Relaxed crystal structures

Cs2NaAlAs2 (Ibam), relaxed in r2SCAN+rVV10:
{"group": "Ibam", "cell": {"a": 6.857, "b": 16.255, "c": 6.557}, "sites": [["Cs", "8j", 0.2264, 0.324, 0], ["Na", "4b", 0.5, 0, 0.25], ["Al", "4a", 0, 0, 0.25], ["As", "8j", 0.2002, 0.0839, 0]]}

Rb2LiAlAs2 (Ibam), relaxed in r2SCAN+rVV10:
{"group": "Ibam", "cell": {"a": 6.392, "b": 15.618, "c": 6.326}, "sites": [["Rb", "8j", 0.2265, 0.3253, 0], ["Li", "4b", 0.5, 0, 0.25], ["Al", "4a", 0, 0, 0.25], ["As", "8j", 0.2222, 0.0865, 0]]}

CsLi2AlAs2 (Ibam), relaxed in r2SCAN+rVV10:
{"group": "Ibam", "cell": {"a": 6.204, "b": 29.051, "c": 6.149}, "sites": [["Cs", "8j", 0.2761, 0.206, 0], ["Li", "4a", 0, 0, 0.25], ["Li", "4b", 0.5, 0, 0.25], ["Li", "8g", 0.5, 0.1013, 0.25], ["Al", "8g", 0, 0.1016, 0.25], ["As", "8j", 0.2329, 0.0544, 0], ["As", "8j", 0.7773, 0.1495, 0]]}

CsLi4AlAs2S (Ibam), relaxed in r2SCAN+rVV10:
{"group": "Ibam", "cell": {"a": 6.027, "b": 40.844, "c": 6.005}, "sites": [["Cs", "8j", 0.7268, 0.2177, 0], ["Li", "4a", 0, 0, 0.25], ["Li", "4b", 0.5, 0, 0.25], ["Li", "8g", 0, 0.0674, 0.25], ["Li", "8g", 0.5, 0.0682, 0.25], ["Li", "8g", 0.5, 0.1409, 0.25], ["Al", "8g", 0, 0.141, 0.25], ["S", "8j", 0.2532, 0.0339, 0], ["As", "8j", 0.7663, 0.1066, 0], ["As", "8j", 0.2271, 0.1759, 0]]}

Cs2Li2BeAl2As4 (Ibam), relaxed in r2SCAN+rVV10:
{"group": "Ibam", "cell": {"a": 6.05, "b": 27.526, "c": 6.063}, "sites": [["Cs", "8j", 0.2799, 0.2025, 0], ["Be", "4b", 0.5, 0, 0.25], ["Li", "8g", 0.5, 0.0959, 0.25], ["Al", "8g", 0, 0.0878, 0.25], ["As", "8j", 0.262, 0.0412, 0], ["As", "8j", 0.786, 0.1413, 0]]}

Cs2Li2BeAl2As4 (Ibam), relaxed in r2SCAN+rVV10:
{"group": "Ibam", "cell": {"a": 6.452, "b": 27.114, "c": 6.072}, "sites": [["Cs", "8j", 0.2772, 0.2035, 0], ["Be", "4a", 0, 0, 0.25], ["Li", "8g", 0.5, 0.0833, 0.25], ["Al", "8g", 0, 0.0971, 0.25], ["As", "8j", 0.2116, 0.0431, 0], ["As", "8j", 0.7674, 0.1437, 0]]}

CsLi4AlAs2S (Cmce), relaxed in r2SCAN+rVV10:
{"group": "Cmce", "cell": {"a": 11.916, "b": 41.217, "c": 5.989}, "sites": [["Cs", "8f", 0, 0.2179, 0.7105], ["Cs", "8e", 0.25, 0.2174, 0.25], ["Li", "8d", 0.125, 0, 0], ["Li", "8d", 0.3747, 0, 0], ["Li", "16g", 0.1242, 0.0666, 0.0113], ["Li", "16g", 0.3755, 0.0683, -0.0069], ["Li", "16g", 0.3826, 0.1405, 0.0054], ["Al", "16g", 0.1309, 0.1404, -0.0048], ["S", "8f", 0, 0.0334, 0.2558], ["S", "8e", 0.25, 0.9661, 0.25], ["As", "8f", 0, 0.1058, 0.7759], ["As", "8e", 0.25, 0.1062, 0.25], ["As", "8f", 0, 0.1756, 0.2101], ["As", "8e", 0.25, 0.8249, 0.25]]}

CsLi4AlAs2S (Ibam), relaxed in r2SCAN+rVV10:
{"group": "Ibam", "cell": {"a": 6.052, "b": 40.176, "c": 6.03}, "sites": [["Cs", "8j", 0.7542, 0.2186, 0], ["Li", "4a", 0, 0, 0.25], ["Li", "4b", 0.5, 0, 0.25], ["Al", "8g", 0, 0.0743, 0.25], ["Li", "8g", 0.5, 0.0744, 0.25], ["Li", "8g", 0.5, 0.1474, 0.25], ["Li", "8g", 0, 0.1486, 0.25], ["As", "8j", 0.2339, 0.0395, 0], ["As", "8j", 0.7687, 0.1091, 0], ["S", "8j", 0.2567, 0.1812, 0]]}
